Relaxed structures from a DFT study of interstitial F at the 30° Shockley partial in Ge (Fd-3m)

They can include metastable forms and reference structures, such as a clean host or a free molecule. Learned potentials proposed many of the starting structures, and made any amorphous part.

The defect in the dipole's cell (FGe576, charge +1), relaxed in r2SCAN:
577
Lattice="21.4749 -19.7064 0.976 20.3655 19.7064 -0.8394 0 0 16.0607" pbc="T T T"
Ge 12.511 9.423 -0.339
Ge 28.771 10.252 -0.282
Ge 17.22 6.146 -0.168
Ge 26.496 6.958 -0.192
Ge 19.52 9.419 -0.157
Ge 26.471 9.41 -0.203
Ge 14.849 10.238 -0.22
Ge 21.841 10.233 -0.154
Ge 14.868 12.709 -0.185
Ge 24.164 13.512 -0.152
Ge 21.943 2.861 -0.056
Ge 17.277 3.685 -0.097
Ge 24.248 3.682 -0.083
Ge 24.188 6.138 -0.141
Ge 19.543 6.958 -0.141
Ge 21.848 12.694 -0.122
Ge 17.208 13.522 -0.133
Ge 24.204 15.972 -0.081
Ge 17.273 15.987 -0.039
Ge 19.614 16.808 -0.029
Ge 19.747 -0.415 0.086
Ge 15.198 0.404 0.072
Ge 22.048 0.403 0.063
Ge 12.932 -0.429 0.152
Ge 12.968 -2.901 0.286
Ge 26.896 -2.872 0.258
Ge 29.316 -6.968 0.426
Ge 10.746 -6.303 0.459
Ge 31.646 -6.128 0.544
Ge 10.738 -3.895 0.455
Ge 31.609 -3.651 0.469
Ge 8.408 -7.023 0.579
Ge 6.139 -2.894 0.694
Ge 33.893 -2.694 0.685
Ge 6.205 -0.409 0.87
Ge 3.948 0.43 0.973
Ge 41.295 -0.426 1.111
Ge 39.008 0.415 1.181
Ge 4.234 2.887 1.205
Ge 6.602 3.689 1.279
Ge 34.295 -0.354 1.398
Ge 6.648 6.156 1.37
Ge 34.57 3.763 1.508
Ge 34.588 6.203 1.551
Ge 8.996 6.94 1.579
Ge 11.347 10.264 1.643
Ge 32.26 2.999 1.728
Ge 13.709 6.137 1.743
Ge 29.961 7.008 1.675
Ge 29.943 9.448 1.695
Ge 9.598 -0.653 1.789
Ge 11.432 2.811 1.75
Ge 13.752 3.671 1.829
Ge 27.669 6.15 1.804
Ge 16.037 6.959 1.823
Ge 16.023 9.425 1.801
Ge 18.352 10.239 1.846
Ge 25.312 10.225 1.813
Ge 25.31 12.677 1.837
Ge 18.456 2.863 1.935
Ge 25.422 2.863 1.924
Ge 20.77 3.679 1.939
Ge 27.718 3.694 1.86
Ge 20.71 6.138 1.877
Ge 23.025 6.953 1.867
Ge 22.999 9.41 1.851
Ge 18.367 12.704 1.878
Ge 20.694 13.518 1.893
Ge 23.073 16.807 1.949
Ge 30.115 -0.405 2.014
Ge 25.561 0.405 2.015
Ge 20.751 15.979 1.973
Ge 16.285 -0.419 2.133
Ge 23.258 -0.417 2.059
Ge 11.746 0.385 2.132
Ge 18.586 0.407 2.091
Ge 18.767 -16.817 2.204
Ge 21.087 -15.987 2.176
Ge 21.07 -3.688 2.211
Ge 16.421 -2.877 2.226
Ge 23.384 -2.873 2.214
Ge 21.143 -13.526 2.257
Ge 16.529 -12.688 2.315
Ge 23.467 -12.708 2.269
Ge 16.529 -10.236 2.34
Ge 23.484 -10.245 2.302
Ge 18.84 -9.42 2.3
Ge 25.812 -9.433 2.347
Ge 18.816 -6.963 2.285
Ge 25.8 -6.967 2.327
Ge 14.173 -6.166 2.349
Ge 21.129 -6.147 2.273
Ge 14.127 -3.71 2.292
Ge 28.078 -3.681 2.321
Ge 28.128 -6.148 2.406
Ge 9.58 -3.009 2.429
Ge 30.399 -2.836 2.408
Ge 32.256 0.646 2.371
Ge 30.492 -10.281 2.51
Ge 11.897 -9.463 2.46
Ge 11.88 -7.023 2.479
Ge 32.852 -6.96 2.576
Ge 7.252 -6.218 2.606
Ge 7.275 -3.778 2.649
Ge 35.18 -3.649 2.737
Ge 35.187 -6.129 2.777
Ge 7.578 0.378 2.797
Ge 37.566 -2.904 2.94
Ge 2.834 -0.426 2.973
Ge 0.549 0.416 3.039
Ge 37.9 -0.448 3.183
Ge 35.654 0.418 3.313
Ge 7.801 2.825 3.269
Ge 35.709 2.896 3.472
Ge 10.175 6.081 3.623
Ge 33.433 7.01 3.576
Ge 10.171 3.585 3.684
Ge 31.104 3.886 3.701
Ge 31.094 6.292 3.698
Ge 12.51 6.936 3.725
Ge 12.514 9.42 3.678
Ge 28.788 10.235 3.732
Ge 17.214 6.14 3.848
Ge 26.507 6.963 3.819
Ge 26.477 9.416 3.81
Ge 14.848 10.244 3.796
Ge 14.863 12.719 3.817
Ge 14.947 2.854 3.881
Ge 28.876 2.883 3.866
Ge 17.27 3.678 3.92
Ge 24.257 3.68 3.929
Ge 24.199 6.138 3.872
Ge 19.537 6.955 3.875
Ge 19.52 9.418 3.856
Ge 21.841 10.234 3.86
Ge 21.855 12.696 3.889
Ge 17.203 13.522 3.888
Ge 24.174 13.513 3.861
Ge 24.226 15.974 3.928
Ge 28.92 0.409 3.992
Ge 21.951 2.862 3.957
Ge 17.259 15.987 3.97
Ge 19.599 16.806 3.992
Ge 19.795 -0.413 4.087
Ge 26.649 -0.416 4.077
Ge 15.072 0.401 4.12
Ge 22.096 0.405 4.064
Ge 22.223 -16.817 4.179
Ge 17.64 -15.974 4.234
Ge 24.561 -15.986 4.196
Ge 17.594 -3.694 4.234
Ge 24.558 -3.694 4.249
Ge 19.898 -2.871 4.207
Ge 12.764 -0.455 4.23
Ge 17.679 -13.517 4.305
Ge 24.623 -13.524 4.28
Ge 19.992 -12.699 4.273
Ge 26.961 -12.713 4.343
Ge 19.999 -10.239 4.305
Ge 22.318 -9.425 4.306
Ge 15.346 -6.971 4.345
Ge 22.296 -6.965 4.291
Ge 17.653 -6.151 4.293
Ge 24.617 -6.154 4.318
Ge 12.969 -2.903 4.308
Ge 26.873 -2.866 4.288
Ge 13.069 -10.264 4.437
Ge 26.988 -10.242 4.369
Ge 15.369 -9.423 4.357
Ge 29.338 -6.947 4.44
Ge 29.327 -9.431 4.489
Ge 10.698 -6.174 4.483
Ge 31.676 -6.095 4.536
Ge 10.68 -3.71 4.487
Ge 31.7 -3.6 4.474
Ge 8.404 -7.022 4.596
Ge 6.184 -2.924 4.7
Ge 34.104 -2.865 4.824
Ge 6.403 -0.458 4.817
Ge 4.101 0.409 4.937
Ge 32.317 0.639 4.934
Ge 41.234 -0.428 5.173
Ge 4.258 2.878 5.208
Ge 34.451 -0.434 5.27
Ge 38.946 0.412 5.251
Ge 6.617 3.682 5.274
Ge 6.659 6.152 5.374
Ge 34.589 3.781 5.492
Ge 32.295 2.989 5.61
Ge 34.594 6.216 5.562
Ge 9.003 6.941 5.589
Ge 29.955 7.016 5.744
Ge 29.942 9.453 5.738
Ge 11.346 10.273 5.655
Ge 11.401 2.794 5.78
Ge 13.736 3.651 5.85
Ge 13.699 6.123 5.764
Ge 27.662 6.154 5.826
Ge 16.03 6.949 5.839
Ge 16.022 9.417 5.812
Ge 25.31 10.222 5.828
Ge 30.271 -0.37 5.928
Ge 18.461 2.864 5.947
Ge 25.416 2.866 5.949
Ge 27.711 3.698 5.87
Ge 20.712 6.139 5.889
Ge 23.027 6.952 5.877
Ge 22.998 9.409 5.864
Ge 18.352 10.232 5.86
Ge 18.373 12.696 5.889
Ge 25.305 12.673 5.858
Ge 20.7 13.515 5.904
Ge 20.773 3.68 5.951
Ge 20.761 15.977 5.979
Ge 23.085 16.808 5.954
Ge 16.323 -0.42 6.098
Ge 23.228 -0.417 6.108
Ge 18.614 0.408 6.072
Ge 25.521 0.409 6.081
Ge 18.758 -16.819 6.228
Ge 21.08 -15.985 6.199
Ge 21.065 -3.689 6.23
Ge 16.425 -2.878 6.232
Ge 23.376 -2.873 6.235
Ge 21.139 -13.524 6.276
Ge 16.535 -12.683 6.325
Ge 23.464 -12.701 6.287
Ge 23.486 -10.238 6.318
Ge 18.841 -9.418 6.317
Ge 18.814 -6.962 6.305
Ge 25.81 -6.957 6.34
Ge 21.126 -6.147 6.292
Ge 14.132 -3.713 6.312
Ge 28.108 -3.661 6.328
Ge 11.574 0.358 6.254
Ge 16.53 -10.232 6.356
Ge 11.897 -9.465 6.448
Ge 25.816 -9.424 6.364
Ge 11.884 -7.027 6.443
Ge 14.178 -6.169 6.357
Ge 28.143 -6.133 6.416
Ge 30.445 -2.807 6.397
Ge 30.495 -10.278 6.524
Ge 32.837 -6.946 6.59
Ge 7.245 -6.223 6.627
Ge 9.547 -2.999 6.578
Ge 7.252 -3.786 6.698
Ge 35.182 -6.154 6.8
Ge 35.218 -3.681 6.883
Ge 2.906 -0.425 6.93
Ge 7.393 0.416 6.92
Ge 37.581 -2.888 6.965
Ge 0.619 0.417 7.009
Ge 37.742 -0.418 7.242
Ge 9.529 -0.646 7.252
Ge 7.765 2.848 7.303
Ge 35.435 0.441 7.372
Ge 35.656 2.91 7.487
Ge 10.166 6.087 7.642
Ge 33.434 7.012 7.591
Ge 10.153 3.593 7.705
Ge 31.162 3.7 7.699
Ge 31.14 6.162 7.703
Ge 12.504 6.939 7.739
Ge 12.512 9.423 7.69
Ge 28.77 10.252 7.749
Ge 26.495 6.958 7.838
Ge 26.471 9.41 7.827
Ge 14.851 10.235 7.807
Ge 14.875 12.706 7.833
Ge 14.962 2.853 7.893
Ge 28.873 2.887 7.875
Ge 17.277 3.685 7.933
Ge 24.247 3.683 7.948
Ge 17.221 6.145 7.862
Ge 24.187 6.139 7.889
Ge 19.543 6.957 7.89
Ge 19.521 9.419 7.874
Ge 21.841 10.232 7.876
Ge 21.848 12.694 7.908
Ge 17.214 13.517 7.896
Ge 24.164 13.512 7.878
Ge 24.204 15.971 7.949
Ge 29.081 0.438 7.955
Ge 21.942 2.861 7.974
Ge 17.279 15.981 7.982
Ge 19.618 16.807 7.999
Ge 19.746 -0.415 8.115
Ge 26.77 -0.412 8.06
Ge 15.198 0.404 8.102
Ge 22.046 0.404 8.092
Ge 22.239 -16.816 8.186
Ge 24.575 -15.988 8.199
Ge 19.887 -2.872 8.223
Ge 12.932 -0.429 8.182
Ge 17.614 -15.987 8.253
Ge 17.665 -13.525 8.322
Ge 24.631 -13.525 8.288
Ge 19.983 -12.705 8.291
Ge 19.999 -10.243 8.32
Ge 22.318 -9.425 8.322
Ge 22.303 -6.963 8.305
Ge 17.641 -6.15 8.31
Ge 24.626 -6.148 8.331
Ge 17.584 -3.692 8.251
Ge 24.571 -3.686 8.259
Ge 12.968 -2.901 8.316
Ge 26.896 -2.865 8.298
Ge 26.969 -12.72 8.352
Ge 26.991 -10.247 8.382
Ge 15.362 -9.429 8.373
Ge 15.334 -6.976 8.364
Ge 13.051 -10.247 8.454
Ge 29.327 -9.431 8.503
Ge 29.332 -6.946 8.457
Ge 10.746 -6.302 8.49
Ge 10.738 -3.895 8.486
Ge 31.669 -3.592 8.499
Ge 8.407 -7.022 8.61
Ge 31.667 -6.089 8.559
Ge 6.14 -2.894 8.725
Ge 34.044 -2.832 8.895
Ge 6.207 -0.409 8.901
Ge 3.95 0.43 9.004
Ge 41.297 -0.426 9.139
Ge 39.011 0.414 9.207
Ge 4.235 2.888 9.236
Ge 6.603 3.69 9.309
Ge 34.273 -0.389 9.399
Ge 6.65 6.157 9.4
Ge 34.567 3.764 9.538
Ge 34.587 6.204 9.58
Ge 8.998 6.942 9.609
Ge 29.959 7.009 9.707
Ge 29.942 9.448 9.726
Ge 11.346 10.271 9.67
Ge 9.598 -0.653 9.82
Ge 11.433 2.811 9.781
Ge 32.261 2.993 9.755
Ge 13.709 6.137 9.773
Ge 27.668 6.151 9.834
Ge 16.024 9.425 9.831
Ge 25.312 10.225 9.844
Ge 13.753 3.671 9.859
Ge 27.717 3.695 9.892
Ge 20.71 6.138 9.908
Ge 16.037 6.959 9.853
Ge 23.025 6.953 9.898
Ge 22.999 9.41 9.882
Ge 18.353 10.238 9.877
Ge 18.368 12.702 9.911
Ge 25.31 12.677 9.868
Ge 20.695 13.517 9.923
Ge 25.555 0.407 10.047
Ge 18.456 2.863 9.966
Ge 25.421 2.864 9.955
Ge 20.77 3.679 9.97
Ge 20.752 15.978 10.004
Ge 23.073 16.806 9.979
Ge 23.254 -0.416 10.089
Ge 30.096 -0.394 10.056
Ge 18.587 0.407 10.121
Ge 18.768 -16.818 10.234
Ge 21.087 -15.987 10.206
Ge 21.067 -3.688 10.239
Ge 23.379 -2.873 10.242
Ge 16.285 -0.419 10.163
Ge 11.747 0.385 10.162
Ge 21.143 -13.527 10.287
Ge 16.528 -12.69 10.345
Ge 23.468 -12.708 10.298
Ge 23.485 -10.244 10.332
Ge 18.839 -9.421 10.33
Ge 18.815 -6.964 10.314
Ge 21.128 -6.147 10.303
Ge 14.126 -3.71 10.322
Ge 16.42 -2.877 10.257
Ge 16.528 -10.238 10.37
Ge 25.814 -9.431 10.377
Ge 25.803 -6.966 10.356
Ge 14.172 -6.166 10.38
Ge 28.131 -6.146 10.438
Ge 28.089 -3.679 10.35
Ge 30.412 -2.823 10.438
Ge 32.248 0.64 10.404
Ge 30.493 -10.278 10.541
Ge 11.896 -9.461 10.491
Ge 11.88 -7.022 10.511
Ge 9.58 -3.009 10.46
Ge 32.842 -6.949 10.604
Ge 7.252 -6.218 10.636
Ge 7.275 -3.778 10.68
Ge 35.191 -6.162 10.805
Ge 7.578 0.378 10.828
Ge 35.232 -3.695 10.889
Ge 37.602 -2.897 10.97
Ge 2.834 -0.426 11.002
Ge 0.548 0.416 11.068
Ge 37.89 -0.437 11.204
Ge 35.631 0.387 11.34
Ge 7.801 2.825 11.299
Ge 35.703 2.873 11.489
Ge 33.432 7.008 11.606
Ge 10.171 3.586 11.713
Ge 31.104 3.877 11.73
Ge 10.175 6.082 11.652
Ge 31.094 6.285 11.726
Ge 12.512 9.423 11.707
Ge 12.509 6.939 11.753
Ge 26.477 9.416 11.841
Ge 14.847 10.242 11.826
Ge 28.788 10.236 11.763
Ge 14.947 2.855 11.911
Ge 28.873 2.88 11.897
Ge 17.214 6.141 11.879
Ge 24.199 6.138 11.903
Ge 19.537 6.955 11.906
Ge 26.507 6.963 11.851
Ge 19.52 9.418 11.888
Ge 21.841 10.234 11.891
Ge 14.863 12.716 11.859
Ge 21.855 12.696 11.921
Ge 17.204 13.521 11.921
Ge 24.174 13.513 11.891
Ge 28.912 0.408 12.043
Ge 21.951 2.862 11.988
Ge 17.27 3.678 11.951
Ge 24.257 3.68 11.961
Ge 17.262 15.985 12.012
Ge 24.225 15.974 11.959
Ge 19.6 16.807 12.023
Ge 19.795 -0.413 12.118
Ge 26.643 -0.418 12.106
Ge 22.096 0.405 12.096
Ge 22.223 -16.818 12.208
Ge 24.56 -15.987 12.225
Ge 19.898 -2.871 12.237
Ge 15.073 0.401 12.151
Ge 17.634 -15.983 12.262
Ge 17.675 -13.524 12.335
Ge 24.623 -13.525 12.31
Ge 19.989 -12.703 12.303
Ge 19.997 -10.243 12.334
Ge 22.316 -9.427 12.336
Ge 22.295 -6.967 12.32
Ge 17.652 -6.151 12.323
Ge 24.617 -6.155 12.347
Ge 17.594 -3.694 12.264
Ge 24.556 -3.695 12.272
Ge 12.969 -2.903 12.339
Ge 26.868 -2.869 12.313
Ge 12.764 -0.454 12.26
Ge 26.961 -12.714 12.373
Ge 26.988 -10.244 12.399
Ge 15.369 -9.425 12.387
Ge 15.346 -6.972 12.375
Ge 13.069 -10.266 12.467
Ge 29.327 -9.432 12.519
Ge 29.336 -6.949 12.472
Ge 10.698 -6.173 12.514
Ge 10.68 -3.71 12.518
Ge 31.688 -3.599 12.516
Ge 8.404 -7.022 12.627
Ge 31.672 -6.092 12.571
Ge 6.184 -2.924 12.731
Ge 6.402 -0.458 12.848
Ge 34.076 -2.853 12.891
Ge 4.099 0.408 12.967
Ge 32.312 0.621 12.966
Ge 41.229 -0.427 13.199
Ge 4.256 2.877 13.239
Ge 34.435 -0.439 13.328
Ge 38.941 0.411 13.28
Ge 6.616 3.68 13.304
Ge 6.658 6.15 13.404
Ge 34.59 3.768 13.515
Ge 32.295 2.975 13.636
Ge 34.594 6.206 13.588
Ge 9.002 6.94 13.619
Ge 11.345 10.272 13.685
Ge 11.401 2.794 13.811
Ge 13.698 6.125 13.793
Ge 29.956 7.013 13.773
Ge 16.021 9.419 13.845
Ge 29.943 9.451 13.768
Ge 13.735 3.653 13.88
Ge 27.712 3.698 13.902
Ge 20.713 6.139 13.92
Ge 27.663 6.153 13.857
Ge 16.029 6.951 13.869
Ge 23.027 6.952 13.908
Ge 22.998 9.409 13.895
Ge 18.352 10.233 13.892
Ge 25.31 10.222 13.859
Ge 18.371 12.698 13.924
Ge 25.305 12.673 13.889
Ge 20.699 13.516 13.935
Ge 30.279 -0.391 13.961
Ge 18.461 2.864 13.977
Ge 25.418 2.864 13.98
Ge 20.774 3.68 13.982
Ge 20.759 15.978 14.012
Ge 23.084 16.808 13.984
Ge 16.323 -0.42 14.129
Ge 23.229 -0.418 14.139
Ge 18.615 0.408 14.103
Ge 25.523 0.406 14.113
Ge 21.078 -15.986 14.228
Ge 18.756 -16.819 14.257
Ge 21.137 -13.525 14.305
Ge 23.461 -12.704 14.317
Ge 23.483 -10.241 14.348
Ge 18.841 -9.42 14.347
Ge 18.814 -6.963 14.335
Ge 21.127 -6.148 14.322
Ge 14.133 -3.714 14.342
Ge 21.067 -3.689 14.259
Ge 28.101 -3.669 14.343
Ge 16.426 -2.878 14.263
Ge 23.379 -2.875 14.263
Ge 11.574 0.359 14.284
Ge 16.533 -12.687 14.354
Ge 16.529 -10.235 14.385
Ge 25.812 -9.429 14.394
Ge 25.805 -6.964 14.37
Ge 14.178 -6.169 14.387
Ge 28.134 -6.139 14.446
Ge 30.431 -2.822 14.445
Ge 11.898 -9.466 14.478
Ge 11.885 -7.028 14.473
Ge 30.494 -10.281 14.555
Ge 32.831 -6.949 14.628
Ge 9.547 -2.998 14.608
Ge 7.245 -6.223 14.658
Ge 7.252 -3.786 14.729
Ge 35.178 -6.156 14.84
Ge 35.216 -3.69 14.916
Ge 37.575 -2.885 15.003
Ge 2.901 -0.424 14.96
Ge 0.613 0.416 15.039
Ge 7.392 0.416 14.95
F 32.916 -1.478 15.313
Ge 9.528 -0.646 15.281
Ge 37.739 -0.411 15.274
Ge 7.764 2.848 15.333
Ge 35.439 0.455 15.411
Ge 35.666 2.917 15.515
Ge 33.437 7.007 15.619
Ge 10.153 3.593 15.736
Ge 31.164 3.695 15.726
Ge 10.165 6.086 15.672
Ge 31.142 6.158 15.732
Ge 12.503 6.939 15.77
Ge 14.961 2.854 15.923
Ge 28.876 2.883 15.905
Ge 29.092 0.434 15.979
Ge 26.778 -0.416 16.089
Ge 22.236 -16.818 16.216
Ge 24.571 -15.991 16.229
Ge 17.619 -15.979 16.284
Ge 24.627 -13.53 16.318
Ge 19.985 -12.702 16.321
Ge 22.302 -6.963 16.335
Ge 17.642 -6.15 16.34
Ge 17.585 -3.692 16.282
Ge 24.571 -3.687 16.289
Ge 19.89 -2.872 16.254
Ge 17.668 -13.52 16.353
Ge 26.965 -12.727 16.382
Ge 26.983 -10.257 16.412
Ge 19.999 -10.241 16.351
Ge 15.363 -9.43 16.403
Ge 22.319 -9.424 16.352
Ge 15.334 -6.977 16.394
Ge 24.625 -6.149 16.361
Ge 13.053 -10.25 16.483
Ge 29.317 -9.446 16.533
